Relaxed point defects in Mg2Al2Se3S2 (P-3m1)

Each is one defect in a periodic cell, named by the atoms that it adds and removes. Nearby atoms may have rearranged, and its site needn't be the most stable one. Unless it was free, the lattice is the bulk crystal's, which may come from another functional.

V in place of one Al atom (Al13Mg14S14Se21V, charge +2, atomic moments summing to 1.7 μB), loosely relaxed in r2SCAN+rVV10:
63
Lattice="7.6287 6.6066 0 -1.9072 9.91 0 0 0 15.6836" pbc="T T T"
Se 0.001 6.636 0.016
Se 3.785 6.574 0.018
Se 1.949 9.894 0.018
Mg -0.031 2.228 1.674
Mg 1.866 5.543 1.693
Mg 5.683 5.522 1.679
Mg -0.019 8.844 1.69
Mg 3.793 8.821 1.694
Mg 1.888 12.131 1.68
Mg 5.694 12.152 1.67
S -0.035 4.428 2.913
S 3.773 4.422 2.919
S 1.879 7.739 2.942
S 5.699 7.726 2.917
S -0.028 11.045 2.918
S 3.8 11.033 2.919
S 5.694 14.351 2.919
Al -0.013 4.42 5.092
Al 3.798 4.413 5.098
Al 1.895 7.723 5.118
Al 5.707 7.722 5.096
Al -0.012 11.024 5.097
Al 3.808 11.024 5.097
Al 5.709 14.332 5.098
Se -0.017 2.219 6.156
Se 1.889 5.515 6.163
Se 5.701 5.522 6.156
Se -0.02 8.829 6.168
Se 3.803 8.827 6.169
Se 1.892 12.121 6.16
Se 5.708 12.13 6.158
Se 0.023 4.473 9.445
Se 3.839 4.393 9.503
Se 1.92 7.702 9.503
Se 5.724 7.681 9.534
Se 0.021 10.996 9.536
Se 3.83 10.991 9.502
Se 5.731 14.3 9.489
V 0.004 2.267 10.495
Al 1.951 5.515 10.582
Al 5.743 5.463 10.587
Al 0 8.765 10.583
Al 3.81 8.805 10.592
Al 1.941 12.11 10.584
Al 5.709 12.116 10.574
S 0.022 2.148 12.61
S 5.764 12.078 12.745
S 1.925 5.467 12.751
S 5.752 5.477 12.759
S 0.028 8.787 12.755
S 3.852 8.773 12.765
S 1.925 12.082 12.757
Mg 3.841 4.37 14.025
Mg 1.934 7.671 14.026
Mg 3.851 10.983 14.017
Mg 5.752 14.279 14.024
Mg 0.027 4.462 14.095
Mg 5.663 7.621 14.114
Mg 0.107 10.927 14.103
Se 0.006 0.015 15.645
Se 1.882 3.267 15.635
Se 5.748 9.892 15.636
Se 3.812 13.207 15.676

V in place of one Al atom (Al13Mg14S14Se21V, atomic moments summing to 1.8 μB), loosely relaxed in r2SCAN+rVV10:
63
Lattice="7.6287 6.6066 0 -1.9072 9.91 0 0 0 15.6836" pbc="T T T"
Se 0.002 6.618 0.014
Se 3.804 6.6 0.012
Se 1.92 9.906 0.012
Se 3.815 13.213 0.004
Mg 0.003 2.2 1.598
Mg 1.904 5.503 1.609
Mg 5.72 5.5 1.6
Mg 0.007 8.813 1.608
Mg 3.82 8.8 1.608
Mg 1.914 12.108 1.601
Mg 5.724 12.115 1.601
S 0 4.398 2.909
S 3.814 4.398 2.908
S 1.91 7.705 2.916
S 5.729 7.702 2.909
S 0.003 11.012 2.91
S 3.823 11.006 2.907
S 5.725 14.317 2.908
Al 0.008 4.4 5.074
Al 3.819 4.399 5.073
Al 1.916 7.705 5.08
Al 5.726 7.705 5.075
Al 0.009 11.007 5.075
Al 3.824 11.005 5.072
Al 5.73 14.312 5.073
Se 0.002 2.199 6.15
Se 5.723 5.503 6.145
Se 1.913 12.109 6.148
Se 5.724 12.111 6.148
Se 1.909 5.503 6.152
Se 0.002 8.808 6.152
Se 3.818 8.809 6.156
Se 3.805 4.392 9.532
Se 0.006 4.483 9.508
Se 1.898 7.703 9.525
Se 5.639 7.67 9.505
Se 0.062 10.978 9.508
Se 3.832 11.009 9.538
Se 5.71 14.331 9.539
V -0.015 2.205 10.542
Al 1.907 5.515 10.61
Al 5.697 5.504 10.606
Al -0.001 8.804 10.605
Al 3.791 8.806 10.608
Al 1.916 12.105 10.606
Al 5.725 12.129 10.605
S -0.006 2.205 12.742
S 1.909 5.511 12.78
S 5.715 5.505 12.776
S -0.003 8.81 12.775
S 3.806 8.812 12.778
S 1.911 12.111 12.776
S 5.722 12.124 12.775
Mg -0.002 4.446 14.102
Mg 3.815 4.403 14.077
Mg 1.903 7.712 14.077
Mg 5.685 7.691 14.102
Mg 0.03 10.994 14.101
Mg 3.817 11.016 14.075
Mg 5.718 14.318 14.078
Se 0 0.009 15.669
Se 1.9 3.298 15.668
Se 5.731 9.906 15.669

V in place of one Al atom (Al13Mg14S14Se21V, charge -2, atomic moments summing to 2.9 μB), loosely relaxed in r2SCAN+rVV10:
63
Lattice="7.6287 6.6066 0 -1.9072 9.91 0 0 0 15.6836" pbc="T T T"
Se 0.007 6.602 0.018
Se 3.825 6.611 0.011
Se -1.905 9.898 0.034
Se 1.909 9.907 0.012
Se 5.713 9.915 0.037
Se 3.82 13.213 0.012
Se 1.931 3.312 0.052
Mg 0.008 2.197 1.592
Mg 1.918 5.502 1.592
Mg 5.727 5.502 1.592
Mg 0.005 8.799 1.589
Mg 3.821 8.8 1.592
Mg 1.913 12.103 1.597
Mg 5.733 12.106 1.593
S 0.007 4.395 2.934
S 3.826 4.399 2.926
S 1.914 7.701 2.923
S 5.733 7.701 2.933
S 0.002 11 2.934
S 3.821 11.005 2.923
S 5.727 14.301 2.924
Al 0.01 4.421 5.098
Al 3.824 4.42 5.089
Al 1.913 7.719 5.088
Al 5.731 7.73 5.098
Al 0.008 11.019 5.099
Al 3.823 11.029 5.087
Al 5.733 14.33 5.087
Se 0.01 2.214 6.168
Se 1.918 5.517 6.167
Se 5.727 5.516 6.158
Se 0.005 8.81 6.168
Se 3.807 8.825 6.159
Se 1.91 12.124 6.162
Se 5.723 12.124 6.158
Se 5.505 7.578 9.407
Se -0.002 4.55 9.479
Se 0.129 10.912 9.482
Se 3.766 4.363 9.57
Se 1.884 7.705 9.573
Se 3.839 11.026 9.559
Se 5.689 14.334 9.566
V -0.068 2.171 10.437
Al 1.86 5.487 10.604
Al 5.678 5.523 10.585
Al -0.02 8.823 10.599
Al 3.822 8.8 10.574
Al 1.866 12.071 10.604
Al 5.755 12.102 10.598
S 0.031 2.224 12.816
S 1.914 5.512 12.791
S 5.711 5.515 12.773
S 0.003 8.805 12.788
S 3.821 8.811 12.765
S 1.926 12.104 12.79
S 5.727 12.125 12.786
Mg 0.008 4.362 14.035
Mg 1.918 7.709 14.046
Mg 5.782 7.748 14.008
Mg -0.032 11.04 14.03
Mg 3.828 11.003 14.047
Mg 5.721 14.323 14.048
Mg 3.814 4.404 14.051

V in place of one Al atom (Al13Mg14S14Se21V, charge -1, atomic moments summing to 2.5 μB), loosely relaxed in r2SCAN+rVV10:
63
Lattice="7.6287 6.6066 0 -1.9072 9.91 0 0 0 15.6836" pbc="T T T"
Se 1.919 3.315 0.031
Se -0.002 6.615 0.007
Se 3.808 6.617 0.003
Se 3.807 13.221 0.003
Se 5.718 16.51 0.021
Se 5.689 9.928 0.056
Mg 0 2.206 1.594
Mg 1.915 5.512 1.588
Mg 5.719 5.51 1.591
Mg 0.001 8.807 1.588
Mg 3.804 8.815 1.594
Mg 1.905 12.11 1.592
Mg 5.722 12.115 1.599
S 0.011 4.408 2.927
S 3.82 4.406 2.919
S 1.907 7.709 2.918
S 5.721 7.709 2.928
S -0.001 11.005 2.926
S 3.809 11.016 2.925
S 5.721 14.312 2.918
Al 0.011 4.403 5.089
Al 3.823 4.405 5.08
Al 1.916 7.703 5.079
Al 5.725 7.704 5.089
Al 0.006 11.007 5.088
Al 3.815 11.01 5.084
Al 5.727 14.305 5.079
Se -0.001 2.201 6.168
Se 1.915 5.509 6.164
Se 5.727 5.5 6.164
Se 0 8.799 6.155
Se 3.81 8.811 6.164
Se 1.909 12.119 6.162
Se 5.719 12.108 6.161
Se 0.152 10.941 9.377
Se 0.029 4.434 9.49
Se 3.798 4.368 9.547
Se 5.661 7.644 9.477
Se 1.916 7.689 9.566
Se 3.892 10.998 9.573
Se 5.709 14.326 9.562
V 0.06 2.131 10.583
Al 1.874 5.483 10.593
Al 5.677 5.52 10.592
Al 0.011 8.837 10.561
Al 3.863 8.771 10.599
Al 1.924 12.059 10.567
Al 5.799 12.099 10.608
S -0.018 8.84 12.745
S 1.886 12.107 12.748
S 1.89 5.503 12.774
S 5.7 5.528 12.772
S 3.804 8.819 12.778
S 5.722 12.128 12.786
S -0.081 2.262 12.873
Mg 1.892 7.719 14.044
Mg -0.062 11.054 14.034
Mg 5.712 14.332 14.049
Mg -0.019 4.401 14.089
Mg 3.805 4.407 14.051
Mg 5.721 7.739 14.075
Mg 3.803 11.019 14.057
Se 1.888 9.917 15.678

V in place of one Al atom (Al13Mg14S14Se21V, charge +1, atomic moments summing to 1.1 μB), loosely relaxed in r2SCAN+rVV10:
63
Lattice="7.6287 6.6066 0 -1.9072 9.91 0 0 0 15.6836" pbc="T T T"
Se -0.005 6.624 0.01
Se 3.799 6.596 0.01
Se 1.92 9.912 0.011
Se 3.813 13.218 0
Mg -0.023 2.221 1.659
Mg 1.881 5.53 1.665
Mg 5.692 5.517 1.659
Mg -0.012 8.833 1.663
Mg 3.799 8.823 1.662
Mg 1.891 12.125 1.657
Mg 5.703 12.137 1.654
S -0.02 4.421 2.921
S 3.787 4.415 2.922
S 1.892 7.728 2.931
S 5.705 7.719 2.921
S -0.02 11.031 2.921
S 3.803 11.028 2.922
S 5.703 14.338 2.92
Al 0.002 4.406 5.096
Al 3.814 4.403 5.095
Al 1.909 7.709 5.103
Al 5.723 7.709 5.095
Al 0 11.012 5.095
Al 3.819 11.012 5.095
Al 5.722 14.318 5.093
Se -0.003 2.206 6.159
Se 1.904 5.506 6.16
Se 5.716 5.509 6.154
Se -0.005 8.814 6.159
Se 3.813 8.813 6.16
Se 1.905 12.113 6.155
Se 5.72 12.118 6.156
Se 3.822 4.39 9.529
Se 0.018 4.463 9.498
Se 1.912 7.696 9.524
Se 5.659 7.668 9.493
Se 0.068 10.972 9.496
Se 3.845 11.006 9.529
Se 5.718 14.313 9.525
V 0.001 2.191 10.524
Al 1.915 5.504 10.588
Al 5.715 5.502 10.585
Al 0.004 8.791 10.579
Al 3.809 8.804 10.589
Al 1.929 12.1 10.58
Al 5.74 12.113 10.587
S 0.007 2.186 12.719
S 1.928 5.49 12.764
S 5.734 5.489 12.761
S 0.018 8.797 12.755
S 3.82 8.792 12.765
S 1.929 12.095 12.756
S 5.741 12.102 12.764
Mg 3.832 4.383 14.026
Mg 1.918 7.692 14.031
Mg 3.835 10.996 14.026
Mg 5.739 14.302 14.02
Mg 0.016 4.434 14.064
Mg 5.69 7.669 14.062
Mg 0.056 10.973 14.052
Se -0.002 0.015 15.662
Se 1.891 3.291 15.664
Se 5.729 9.905 15.669

V in place of one Al atom (Al13Mg14S14Se21V, atomic moments summing to 1.8 μB), loosely relaxed in HSE06:
63
Lattice="7.6287 6.6066 0 -1.9072 9.91 0 0 0 15.6836" pbc="T T T"
Se -0.001 6.613 0.002
Se 3.812 6.603 0.006
Se 1.911 9.91 0.002
Se 3.816 13.214 -0.001
Mg 0.003 2.199 1.588
Mg 1.907 5.505 1.595
Mg 5.723 5.499 1.594
Mg 0.007 8.807 1.598
Mg 3.816 8.804 1.596
Mg 1.916 12.109 1.592
Mg 5.723 12.113 1.593
S 0.003 4.399 2.888
S 3.814 4.399 2.888
S 1.913 7.703 2.897
S 5.726 7.705 2.887
S 0.004 11.01 2.887
S 3.821 11.005 2.89
S 5.727 14.313 2.888
Al 0.009 4.402 5.048
Al 3.826 4.398 5.047
Al 5.735 7.7 5.048
Al 0.008 11.004 5.048
Al 3.824 11.009 5.049
Al 5.73 14.312 5.047
Al 1.915 7.701 5.055
Se 0.006 2.203 6.121
Se 1.915 5.498 6.119
Se 5.725 5.501 6.121
Se 0.002 8.806 6.122
Se 3.822 8.806 6.114
Se 1.909 12.108 6.118
Se 5.726 12.113 6.118
Se 3.807 4.382 9.571
Se 0.004 4.461 9.557
Se 1.886 7.706 9.584
Se 5.661 7.678 9.559
Se 0.039 10.996 9.56
Se 3.842 11.018 9.578
Se 5.702 14.331 9.564
V -0.018 2.207 10.579
Al 1.905 5.506 10.632
Al 5.694 5.505 10.632
Al -0.018 8.814 10.631
Al 3.798 8.809 10.629
Al 1.914 12.099 10.632
Al 5.732 12.135 10.634
S -0.008 2.206 12.75
S 1.906 5.507 12.793
S 5.711 5.513 12.794
S -0.002 8.815 12.793
S 3.811 8.812 12.791
S 1.903 12.111 12.794
S 5.727 12.118 12.796
Mg 0.001 4.432 14.106
Mg 3.813 4.403 14.083
Mg 1.906 7.71 14.08
Mg 5.695 7.699 14.106
Mg 0.017 11.001 14.104
Mg 3.815 11.017 14.08
Mg 5.716 14.32 14.078
Se 0.001 0.003 15.672
Se 1.904 3.298 15.672
Se 5.727 9.909 15.67

V in place of one Al atom (Al13Mg14S14Se21V, charge -1, atomic moments summing to 2.5 μB), relaxed in HSE06:
63
Lattice="7.6287 6.6066 0 -1.9072 9.91 0 0 0 15.6836" pbc="T T T"
Se 1.917 3.318 0.029
Se -0.005 6.623 0.009
Se 3.803 6.614 0.009
Se 1.888 9.92 -0.001
Se 5.712 16.506 0.027
Se 5.684 9.934 0.055
Mg -0.007 2.207 1.581
Mg 1.908 5.51 1.585
Mg 5.715 5.508 1.582
Mg -0.004 8.815 1.584
Mg 3.801 8.818 1.587
Mg 1.904 12.114 1.582
Mg 5.712 12.117 1.589
S 0 4.408 2.906
S 3.818 4.406 2.901
S 1.903 7.71 2.899
S 5.718 7.709 2.906
S -0.005 11.014 2.906
S 3.803 11.018 2.909
S 5.718 14.312 2.899
Al 0.009 4.402 5.062
Al 3.826 4.404 5.056
Al 1.918 7.704 5.056
Al 5.727 7.702 5.062
Al 0.008 11.01 5.063
Al 3.816 11.01 5.063
Al 5.727 14.304 5.054
Se 0 2.201 6.134
Se 1.915 5.506 6.131
Se 5.729 5.5 6.133
Se 0.001 8.802 6.122
Se 3.815 8.811 6.134
Se 1.91 12.118 6.136
Se 5.721 12.108 6.134
Se 0.152 10.913 9.413
Se 0.027 4.459 9.517
Se 5.667 7.639 9.488
Se 3.808 4.35 9.578
Se 1.934 7.677 9.581
Se 3.894 10.992 9.593
Se 5.715 14.323 9.589
V 0.073 2.135 10.64
Al 1.885 5.479 10.619
Al 5.685 5.521 10.607
Al 0.031 8.818 10.582
Al 3.867 8.763 10.612
Al 1.921 12.041 10.591
Al 5.799 12.106 10.627
S 1.897 5.517 12.795
S 5.703 5.523 12.785
S -0.019 8.84 12.762
S 3.799 8.819 12.788
S 1.883 12.108 12.768
S 5.711 12.138 12.8
S -0.071 2.267 12.927
Mg -0.02 4.427 14.104
Mg 3.805 4.41 14.054
Mg 1.889 7.727 14.052
Mg 5.705 7.729 14.094
Mg -0.053 11.046 14.057
Mg 3.798 11.021 14.059
Mg 5.71 14.336 14.054
Se 3.803 13.221 15.682

V in place of one Al atom (Al13Mg14S14Se21V, charge -2, atomic moments summing to 3 μB), relaxed in HSE06:
63
Lattice="7.6287 6.6066 0 -1.9072 9.91 0 0 0 15.6836" pbc="T T T"
Se 0.008 6.594 0.012
Se 3.833 6.62 0.006
Se 1.897 9.915 0.009
Se 3.82 13.214 0.015
Se 1.934 3.316 0.064
Se 5.707 9.922 0.058
Se 5.723 16.498 0.059
Mg 0.009 2.2 1.574
Mg 1.925 5.511 1.566
Mg 5.727 5.507 1.573
Mg 0.007 8.798 1.566
Mg 3.815 8.809 1.567
Mg 1.913 12.109 1.576
Mg 5.734 12.11 1.575
S 0.015 4.404 2.924
S 3.83 4.406 2.917
S 1.916 7.707 2.911
S 5.727 7.709 2.925
S 0.008 11.003 2.924
S 3.817 11.013 2.914
S 5.728 14.306 2.913
Al 0.014 4.414 5.077
Al 3.83 4.412 5.069
Al 1.916 7.712 5.065
Al 5.73 7.712 5.078
Al 0.014 11.012 5.077
Al 3.821 11.019 5.067
Al 5.736 14.313 5.065
Se 5.736 5.506 6.147
Se 0.006 8.809 6.15
Se 3.813 8.821 6.145
Se 0.007 2.211 6.152
Se 1.921 5.517 6.151
Se 1.915 12.125 6.15
Se 5.722 12.117 6.151
Se 5.491 7.581 9.42
Se -0.006 4.556 9.505
Se 0.155 10.891 9.47
Se 3.784 4.364 9.628
Se 1.875 7.695 9.648
Se 3.847 11.028 9.607
Se 5.684 14.335 9.609
V -0.052 2.145 10.39
Al 1.856 5.468 10.631
Al 5.699 5.56 10.614
Al -0.045 8.845 10.624
Al 3.831 8.796 10.598
Al 1.852 12.064 10.623
Al 5.765 12.096 10.624
S 0.016 2.225 12.805
S 1.907 5.508 12.816
S 5.704 5.52 12.801
S -0.006 8.818 12.811
S 3.826 8.811 12.789
S 1.913 12.096 12.808
S 5.731 12.131 12.809
Mg 0.003 4.334 14.016
Mg 3.81 4.401 14.046
Mg 1.914 7.716 14.036
Mg 5.807 7.762 13.997
Mg 3.828 11.003 14.042
Mg -0.07 11.057 14.012
Mg 5.719 14.332 14.045

V in place of one Al atom (Al13Mg14S14Se21V, charge +2, atomic moments summing to 1.7 μB), loosely relaxed in HSE06:
63
Lattice="7.6287 6.6066 0 -1.9072 9.91 0 0 0 15.6836" pbc="T T T"
Se 0.002 6.643 0.016
Se 3.78 6.57 0.018
Se 1.954 9.894 0.02
Mg -0.031 2.228 1.667
Mg 1.865 5.539 1.685
Mg 5.683 5.521 1.671
Mg -0.018 8.846 1.685
Mg 3.798 8.82 1.686
Mg 1.89 12.131 1.673
Mg 5.695 12.149 1.661
S -0.034 4.427 2.895
S 3.774 4.421 2.901
S 1.883 7.737 2.922
S 5.702 7.724 2.899
S -0.027 11.046 2.9
S 3.803 11.031 2.901
S 5.695 14.349 2.899
Al -0.011 4.42 5.069
Al 3.799 4.412 5.074
Al 1.898 7.721 5.093
Al 5.71 7.72 5.073
Al -0.009 11.023 5.073
Al 3.812 11.022 5.074
Al 5.711 14.331 5.073
Se -0.015 2.219 6.126
Se 1.89 5.515 6.136
Se 5.702 5.52 6.126
Se -0.018 8.828 6.139
Se 3.805 8.826 6.139
Se 1.894 12.12 6.13
Se 5.71 12.131 6.129
Se 3.841 4.398 9.529
Se 0.025 4.465 9.471
Se 1.918 7.703 9.53
Se 3.827 10.992 9.525
Se 5.733 14.297 9.512
Se 5.727 7.689 9.568
Se 0.006 11.009 9.577
V -0.007 2.273 10.529
Al 1.954 5.518 10.606
Al 5.747 5.459 10.613
Al -0.005 8.764 10.608
Al 3.804 8.811 10.618
Al 1.943 12.116 10.608
Al 5.704 12.115 10.597
S 0.019 2.144 12.606
S 1.924 5.469 12.768
S 5.75 5.478 12.777
S 0.025 8.786 12.772
S 3.849 8.776 12.782
S 1.924 12.082 12.772
S 5.764 12.076 12.76
Mg 3.84 4.368 14.038
Mg 1.934 7.673 14.037
Mg 3.85 10.985 14.03
Mg 5.75 14.277 14.035
Mg 0.027 4.469 14.112
Mg 5.653 7.617 14.128
Mg 0.114 10.923 14.116
Se 0.006 0.018 15.638
Se 1.879 3.261 15.632
Se 5.752 9.888 15.629
Se 3.813 13.207 15.678
